Relaxed structures: Pnma CaZrO3(100) on P41212 MgAs4(100)

2 cells of CaZrO3(100) on 1 of MgAs4(100), with [001] along [010]; the film is strained by −0.9% and −3.1% in the plane and +1.6% along its normal. The learned potential PET-MAD placed the film on the substrate, for up to three pairs of terminations. DFT then relaxed up to 6 Å on each side of the interface, with the rest of the substrate held and the rest of the film rigid, and the same atoms of each slab alone.

The interface (72 As, 28 Ca, 18 Mg, 84 O and 28 Zr atoms), relaxed in r2SCAN+rVV10:
230
Lattice="5.4005 0 0 0 15.8457 0 0 0 60.48" pbc="T T F"
As 2.732 2.511 7.072
Mg 4.222 0.405 7.151
As 3.221 13.855 7.561
As 1.204 1.001 8.11
As 4.999 12.583 8.64
Mg 3.665 3.809 9.175
As 2.402 15.122 9.464
As 5.34 1.953 9.951
As 3.64 11.221 10.126
As 4.871 5.984 10.242
As 0.599 13.863 10.464
As 1.708 3.222 10.91
As 0.035 9.971 10.907
As 3.026 7.196 11.287
Mg 4.367 15.784 11.439
Mg 1.687 11.908 11.987
As 0.295 4.761 12.168
As 2.847 1.95 12.608
As 4.453 8.678 12.694
As 3.256 13.863 12.969
As 2.162 5.942 13.201
As 0.946 0.746 13.438
As 2.577 9.904 13.616
As 5.04 12.63 14.023
Mg 3.766 3.961 14.144
Mg 1.066 7.923 14.711
As 2.34 15.1 14.832
As 5.277 1.98 15.239
As 3.646 11.138 15.417
As 4.862 5.942 15.654
As 0.538 13.865 15.901
As 1.754 3.215 16.138
As 0.124 9.903 16.316
As 3.061 7.177 16.724
Mg 4.334 0 16.844
Mg 1.634 11.884 17.412
As 0.361 4.708 17.532
As 2.824 1.981 17.94
As 4.455 8.669 18.117
As 3.238 13.865 18.354
As 2.162 5.942 18.602
As 0.946 0.746 18.838
As 2.577 9.904 19.016
As 5.04 12.63 19.424
Mg 3.766 3.961 19.544
Mg 1.066 7.923 20.112
As 2.34 15.1 20.232
As 5.277 1.98 20.64
As 3.646 11.138 20.818
As 4.862 5.942 21.054
As 0.538 13.865 21.302
As 1.754 3.215 21.539
As 0.124 9.903 21.716
As 3.061 7.177 22.124
Mg 4.334 0 22.244
Mg 1.634 11.884 22.812
As 0.361 4.708 22.933
As 2.824 1.981 23.34
As 4.455 8.669 23.518
As 3.238 13.865 23.755
As 2.162 5.942 24.002
As 0.946 0.746 24.239
As 2.577 9.904 24.417
As 5.04 12.63 24.824
Mg 3.766 3.961 24.945
Mg 1.066 7.923 25.512
As 2.34 15.1 25.633
As 5.277 1.98 26.04
As 3.646 11.138 26.218
As 4.877 5.91 26.474
As 0.561 13.851 26.699
As 1.732 3.256 26.947
As 0.145 9.926 27.054
As 3.01 7.082 27.506
Mg 4.338 15.798 27.63
Mg 1.666 11.925 28.224
As 0.338 4.677 28.4
As 4.431 8.633 28.75
As 2.803 2.132 28.87
As 3.284 13.878 29.208
As 1.17 0.6 29.345
As 2.247 5.819 29.448
As 2.662 9.926 29.694
As 5.108 12.586 30.227
Mg 1.033 7.994 30.478
As 2.341 15.152 31.069
As 3.864 10.88 31.549
As 0.444 13.945 32.04
As 5.373 9.254 32.477
Mg 1.899 11.841 33.076
O 2.808 2.066 34.244
O 2.779 5.79 34.2
O 2.651 10.345 34.23
O 2.702 13.381 34.184
Ca 3.589 15.76 34.645
O 0.42 3.919 34.728
Ca 3.592 7.942 34.675
O 0.374 11.862 34.7
O 1.325 15.777 35.144
Zr 1.103 2.033 35.159
Ca 3.67 3.953 35.246
Zr 1.105 5.824 35.161
Zr 0.974 9.904 35.153
Zr 1.025 13.751 35.197
O 1.378 7.902 35.279
Ca 3.689 11.84 35.541
O 4.599 9.47 36.248
O 4.614 14.225 36.22
O 4.707 1.417 36.261
O 4.696 6.397 36.253
O 1.91 2.36 36.937
O 1.939 5.418 36.91
O 1.867 10.278 36.973
O 1.887 13.407 36.958
Ca 0.832 15.829 37.649
O 4.257 3.914 37.705
Ca 0.825 7.897 37.657
O 4.218 11.849 37.822
Zr 3.69 1.94 37.98
Zr 3.689 5.901 37.984
Zr 3.625 9.841 38.029
Zr 3.658 13.846 38.039
O 3.027 7.866 38.264
O 3.029 15.811 38.258
Ca 1.051 3.92 38.443
Ca 1.027 11.831 38.445
O 5.295 1.472 39.19
O 5.302 6.361 39.183
O 5.279 9.383 39.207
O 5.295 14.316 39.192
O 2.602 2.403 39.79
O 2.602 5.442 39.789
O 2.602 10.325 39.79
O 2.602 13.364 39.789
Ca 3.732 7.884 40.598
Ca 3.732 15.807 40.598
O 0.346 3.922 40.699
O 0.346 11.845 40.699
Zr 0.94 1.941 40.952
Zr 0.939 5.903 40.954
Zr 0.94 9.864 40.952
Zr 0.939 13.826 40.954
O 1.533 7.884 41.209
O 1.533 15.806 41.209
Ca 3.547 3.923 41.309
Ca 3.547 11.846 41.309
O 4.677 1.48 42.118
O 4.676 6.364 42.117
O 4.677 9.403 42.118
O 4.676 14.286 42.117
O 1.977 2.402 42.718
O 1.976 5.442 42.717
O 1.977 10.325 42.718
O 1.976 13.364 42.717
Ca 0.847 7.884 43.526
Ca 0.847 15.807 43.526
O 4.233 3.922 43.627
O 4.233 11.845 43.627
Zr 3.64 1.942 43.88
Zr 3.639 5.903 43.882
Zr 3.64 9.864 43.88
Zr 3.639 13.826 43.882
O 3.046 7.884 44.135
O 3.046 15.807 44.135
Ca 1.032 3.922 44.236
Ca 1.032 11.845 44.236
O 5.302 1.479 45.046
O 5.302 6.365 45.045
O 5.302 9.402 45.046
O 5.302 14.288 45.045
O 2.602 2.403 45.644
O 2.602 5.442 45.644
O 2.602 10.325 45.644
O 2.602 13.364 45.644
Ca 3.732 7.884 46.453
Ca 3.732 15.807 46.453
O 0.346 3.922 46.554
O 0.346 11.845 46.554
Zr 0.94 1.941 46.807
Zr 0.939 5.903 46.809
Zr 0.94 9.864 46.807
Zr 0.939 13.826 46.809
O 1.533 7.884 47.063
O 1.533 15.806 47.063
Ca 3.547 3.923 47.163
Ca 3.547 11.846 47.163
O 4.677 1.48 47.973
O 4.676 6.364 47.971
O 4.677 9.403 47.973
O 4.676 14.286 47.971
O 2 2.422 48.537
O 2 5.421 48.536
O 2 10.345 48.537
O 2 13.344 48.536
Ca 0.835 7.886 49.366
Ca 0.835 15.809 49.366
O 4.249 3.922 49.519
O 4.249 11.845 49.519
Zr 3.609 1.947 49.75
Zr 3.609 5.898 49.751
Zr 3.609 9.87 49.75
Zr 3.609 13.821 49.751
Ca 1.07 3.923 50.04
O 3.058 7.884 50.03
Ca 1.07 11.845 50.04
O 3.058 15.806 50.03
O 5.353 1.571 50.866
O 5.356 6.272 50.861
O 5.353 9.494 50.866
O 5.356 14.195 50.861
O 2.504 2.395 51.415
O 2.501 5.447 51.411
O 2.504 10.318 51.415
O 2.501 13.37 51.411
Ca 3.577 7.888 52.428
Ca 3.577 15.811 52.428
Zr 0.775 1.886 52.677
Zr 0.774 5.962 52.676
Zr 0.775 9.808 52.677
Zr 0.774 13.885 52.676
Ca 3.47 3.926 52.924
Ca 3.47 11.849 52.924
O 1.017 3.923 53.112
O 1.421 7.885 53.07
O 1.017 11.846 53.112
O 1.421 15.808 53.07
O 4.403 1.86 53.453
O 4.401 5.991 53.452
O 4.403 9.783 53.453
O 4.401 13.913 53.452

The strained slab of Pnma CaZrO3(100) alone (28 Ca, 84 O and 28 Zr atoms), relaxed in r2SCAN+rVV10:
140
Lattice="5.4005 0 0 0 15.8457 0 0 0 33.6" pbc="T T F"
O 2.852 2.032 7.223
O 2.852 5.814 7.221
O 2.852 9.955 7.223
O 2.852 13.737 7.221
O 0.43 3.923 7.6
O 0.855 7.884 7.59
O 0.43 11.846 7.6
O 0.856 15.807 7.592
Ca 3.787 7.884 7.748
Ca 3.786 15.807 7.748
Zr 1.083 2.006 8
Zr 1.083 5.84 7.999
Zr 1.083 9.928 7.999
Zr 1.083 13.763 7.999
Ca 3.675 3.924 8.262
Ca 3.675 11.847 8.262
O 4.756 1.493 9.265
O 4.756 6.351 9.265
O 4.756 9.415 9.266
O 4.756 14.274 9.265
O 1.911 2.323 9.809
O 1.912 5.522 9.808
O 1.911 10.245 9.809
O 1.912 13.444 9.808
Ca 0.78 7.884 10.616
Ca 0.78 15.807 10.616
O 4.201 3.922 10.662
O 4.201 11.845 10.662
Zr 3.648 1.937 10.932
Zr 3.648 5.908 10.933
Zr 3.648 9.859 10.932
Zr 3.648 13.831 10.933
O 3.003 7.884 11.147
O 3.003 15.806 11.147
Ca 1.021 3.923 11.318
Ca 1.021 11.846 11.318
O 5.263 1.457 12.135
O 5.263 6.386 12.135
O 5.263 9.38 12.135
O 5.263 14.309 12.135
O 2.583 2.402 12.709
O 2.582 5.441 12.709
O 2.583 10.325 12.709
O 2.582 13.364 12.709
Ca 3.712 7.884 13.518
Ca 3.712 15.807 13.518
O 0.327 3.922 13.618
O 0.327 11.845 13.618
Zr 0.92 1.941 13.872
Zr 0.919 5.903 13.873
Zr 0.92 9.864 13.872
Zr 0.919 13.826 13.873
O 1.514 7.883 14.128
O 1.514 15.806 14.128
Ca 3.528 3.923 14.228
Ca 3.528 11.845 14.228
O 4.658 1.48 15.037
O 4.657 6.363 15.036
O 4.658 9.403 15.037
O 4.657 14.286 15.036
O 1.957 2.402 15.637
O 1.957 5.442 15.636
O 1.957 10.325 15.637
O 1.957 13.364 15.636
Ca 0.828 7.884 16.445
Ca 0.828 15.806 16.445
O 4.214 3.922 16.546
O 4.214 11.845 16.546
Zr 3.621 1.941 16.799
Zr 3.62 5.903 16.801
Zr 3.621 9.864 16.799
Zr 3.62 13.825 16.801
O 3.026 7.883 17.055
O 3.026 15.806 17.055
Ca 1.012 3.922 17.155
Ca 1.012 11.845 17.155
O 5.282 1.479 17.965
O 5.282 6.365 17.964
O 5.282 9.401 17.965
O 5.282 14.288 17.964
O 2.583 2.402 18.564
O 2.582 5.441 18.564
O 2.583 10.325 18.564
O 2.582 13.364 18.564
Ca 3.712 7.884 19.372
Ca 3.712 15.807 19.372
O 0.327 3.922 19.473
O 0.327 11.845 19.473
Zr 0.92 1.941 19.727
Zr 0.919 5.903 19.728
Zr 0.92 9.864 19.727
Zr 0.919 13.826 19.728
O 1.514 7.883 19.983
O 1.514 15.806 19.983
Ca 3.528 3.923 20.083
Ca 3.528 11.845 20.083
O 4.658 1.48 20.892
O 4.657 6.363 20.891
O 4.658 9.403 20.892
O 4.657 14.286 20.891
O 1.98 2.422 21.457
O 1.981 5.421 21.455
O 1.98 10.345 21.457
O 1.981 13.344 21.455
Ca 0.815 7.886 22.285
Ca 0.815 15.809 22.285
O 4.229 3.921 22.439
O 4.229 11.844 22.439
Zr 3.59 1.946 22.669
Zr 3.589 5.898 22.671
Zr 3.59 9.869 22.669
Zr 3.589 13.821 22.671
O 3.038 7.883 22.949
O 3.038 15.806 22.949
Ca 1.051 3.922 22.959
Ca 1.051 11.845 22.959
O 5.333 1.571 23.786
O 5.337 6.272 23.78
O 5.333 9.493 23.786
O 5.337 14.194 23.78
O 2.485 2.395 24.334
O 2.482 5.447 24.33
O 2.485 10.318 24.334
O 2.482 13.37 24.33
Ca 3.558 7.888 25.348
Ca 3.558 15.811 25.348
Zr 0.756 1.885 25.597
Zr 0.754 5.962 25.595
Zr 0.756 9.808 25.597
Zr 0.754 13.884 25.595
Ca 3.45 3.926 25.843
Ca 3.45 11.849 25.843
O 0.998 3.923 26.031
O 1.402 7.885 25.989
O 0.998 11.846 26.031
O 1.402 15.808 25.989
O 4.383 1.86 26.372
O 4.382 5.99 26.372
O 4.383 9.783 26.372
O 4.382 13.913 26.372

The interface (72 As, 28 Ca, 18 Mg, 84 O and 28 Zr atoms), relaxed in r2SCAN+rVV10:
230
Lattice="5.4005 0 0 0 15.8457 0 0 0 60.48" pbc="T T F"
As 3.163 13.802 7.598
Mg 1.707 11.593 7.802
As 2.862 9.39 8.319
As 0.354 0.22 8.842
As 4.816 12.487 8.802
As 2.418 14.98 9.604
Mg 1.173 8.073 9.863
As 5.264 2.165 9.97
As 3.48 10.894 10.143
As 4.889 5.956 10.283
As 0.485 13.808 10.583
As 1.848 3.292 10.825
As 0.074 10.016 11.22
As 3.167 7.163 11.492
Mg 4.325 0.043 11.574
As 0.377 4.742 12.187
Mg 1.678 11.896 12.211
As 2.805 1.98 12.628
As 4.465 8.673 12.937
As 3.265 13.885 13.081
As 2.162 5.942 13.324
As 0.946 0.746 13.561
As 2.577 9.904 13.739
As 5.04 12.63 14.146
Mg 3.766 3.961 14.267
Mg 1.066 7.923 14.834
As 2.34 15.1 14.955
As 5.277 1.98 15.362
As 3.646 11.138 15.54
As 4.862 5.942 15.777
As 0.538 13.865 16.024
As 1.754 3.215 16.261
As 0.124 9.903 16.439
As 3.061 7.177 16.847
Mg 4.334 0 16.967
Mg 1.634 11.884 17.535
As 0.361 4.708 17.655
As 2.824 1.981 18.063
As 4.455 8.669 18.24
As 3.238 13.865 18.477
As 2.162 5.942 18.725
As 0.946 0.746 18.961
As 2.577 9.904 19.139
As 5.04 12.63 19.547
Mg 3.766 3.961 19.667
Mg 1.066 7.923 20.235
As 2.34 15.1 20.355
As 5.277 1.98 20.763
As 3.646 11.138 20.941
As 4.862 5.942 21.177
As 0.538 13.865 21.425
As 1.754 3.215 21.662
As 0.124 9.903 21.839
As 3.061 7.177 22.247
Mg 4.334 0 22.367
Mg 1.634 11.884 22.935
As 0.361 4.708 23.055
As 2.824 1.981 23.463
As 4.455 8.669 23.641
As 3.238 13.865 23.878
As 2.162 5.942 24.125
As 0.946 0.746 24.362
As 2.577 9.904 24.54
As 5.04 12.63 24.947
Mg 3.766 3.961 25.068
Mg 1.066 7.923 25.635
As 2.34 15.1 25.756
As 5.277 1.98 26.163
As 3.646 11.138 26.341
As 4.9 5.919 26.597
As 0.547 13.857 26.824
As 1.779 3.188 27.008
As 0.077 9.853 27.267
Mg 4.364 0.02 27.723
As 3.07 7.084 27.711
Mg 1.606 11.791 28.258
As 0.484 4.704 28.447
As 2.782 1.883 28.764
As 4.471 8.574 29.08
As 3.116 13.84 29.165
As 2.214 5.913 29.665
As 0.788 1.061 29.893
As 2.464 9.608 30.001
Mg 3.922 3.806 30.139
As 5.04 12.62 30.154
As 2.139 15.154 30.976
As 3.077 11.533 31.086
As 0.151 2.498 31.776
As 0.405 13.859 32.027
Mg 4 0.123 32.647
O 3.085 1.556 33.756
O 2.932 6.084 33.753
O 2.919 9.826 33.815
O 3.11 14.387 33.751
Ca 2.135 3.917 34.153
Ca 2.13 11.995 34.223
O 5.371 0.056 34.34
O 5.29 7.97 34.296
Zr 4.613 6.066 34.712
Zr 4.617 9.861 34.747
Zr 4.738 1.981 34.759
O 4.361 3.985 34.786
Ca 2.045 7.937 34.784
O 4.366 11.956 34.798
Zr 4.725 13.971 34.793
Ca 2.071 0.052 35.085
O 1.143 2.443 35.783
O 1.019 5.487 35.805
O 1.014 10.465 35.829
O 1.147 13.511 35.789
O 3.854 1.625 36.538
O 3.784 6.44 36.472
O 3.807 9.507 36.514
O 3.849 14.332 36.557
Ca 4.88 4.019 37.219
Ca 4.88 11.904 37.239
O 1.458 7.967 37.266
O 1.503 0.049 37.376
Zr 2.023 5.984 37.536
Zr 2.026 9.944 37.547
Zr 2.074 2.052 37.594
Zr 2.069 13.89 37.603
O 2.686 4.021 37.835
O 2.682 11.92 37.832
Ca 4.694 0.058 38.016
Ca 4.664 7.956 38.01
O 0.412 5.529 38.745
O 0.426 2.506 38.759
O 0.422 10.41 38.759
O 0.426 13.425 38.764
O 3.111 1.562 39.355
O 3.111 6.446 39.355
O 3.111 9.485 39.355
O 3.111 14.369 39.355
Ca 1.981 4.005 40.164
Ca 1.981 11.927 40.164
O 5.367 0.043 40.264
O 5.367 7.965 40.264
Zr 4.774 2.024 40.519
Zr 4.773 5.984 40.518
Zr 4.774 9.947 40.519
Zr 4.773 13.907 40.518
O 4.18 4.004 40.774
O 4.18 11.927 40.774
Ca 2.166 0.043 40.874
Ca 2.166 7.966 40.874
O 1.037 2.484 41.682
O 1.036 5.523 41.683
O 1.037 10.407 41.682
O 1.036 13.446 41.683
O 3.737 1.562 42.282
O 3.736 6.446 42.283
O 3.737 9.485 42.282
O 3.736 14.368 42.283
Ca 4.866 4.004 43.091
Ca 4.866 11.927 43.091
O 1.48 0.043 43.192
O 1.48 7.966 43.192
Zr 2.074 2.023 43.447
Zr 2.073 5.985 43.445
Zr 2.074 9.946 43.447
Zr 2.073 13.908 43.445
O 2.667 4.004 43.7
O 2.667 11.927 43.7
Ca 4.681 0.043 43.801
Ca 4.681 7.966 43.801
O 0.411 2.486 44.61
O 0.411 5.522 44.611
O 0.411 10.408 44.61
O 0.411 13.445 44.611
O 3.111 1.562 45.209
O 3.111 6.446 45.21
O 3.111 9.485 45.209
O 3.111 14.369 45.21
Ca 1.981 4.005 46.018
Ca 1.981 11.927 46.018
O 5.367 0.043 46.119
O 5.367 7.965 46.119
Zr 4.774 2.024 46.374
Zr 4.773 5.984 46.372
Zr 4.774 9.947 46.374
Zr 4.773 13.907 46.372
O 4.18 4.004 46.629
O 4.18 11.927 46.629
Ca 2.166 0.043 46.728
Ca 2.166 7.966 46.728
O 1.037 2.484 47.537
O 1.036 5.523 47.538
O 1.037 10.407 47.537
O 1.036 13.446 47.538
O 3.713 1.541 48.101
O 3.714 6.466 48.102
O 3.713 9.464 48.101
O 3.714 14.388 48.102
Ca 4.878 4.007 48.931
Ca 4.878 11.93 48.931
O 1.464 0.042 49.084
O 1.464 7.965 49.084
Zr 2.104 2.019 49.317
Zr 2.104 5.99 49.315
Zr 2.104 9.942 49.317
Zr 2.104 13.913 49.315
Ca 4.643 0.043 49.605
O 2.655 4.004 49.595
Ca 4.643 7.966 49.605
O 2.655 11.927 49.595
O 0.357 2.392 50.426
O 0.36 5.614 50.432
O 0.357 10.315 50.426
O 0.36 13.537 50.432
O 3.212 1.568 50.976
O 3.209 6.439 50.98
O 3.212 9.491 50.976
O 3.209 14.362 50.98
Ca 2.136 4.009 51.994
Ca 2.136 11.931 51.994
Zr 4.939 2.082 52.241
Zr 4.938 5.929 52.242
Zr 4.939 10.005 52.241
Zr 4.938 13.852 52.242
Ca 2.243 0.046 52.489
Ca 2.243 7.969 52.489
O 4.292 4.006 52.635
O 4.292 11.928 52.635
O 4.696 0.044 52.677
O 4.696 7.967 52.677
O 1.312 2.111 53.018
O 1.31 5.903 53.018
O 1.312 10.034 53.018
O 1.31 13.826 53.018
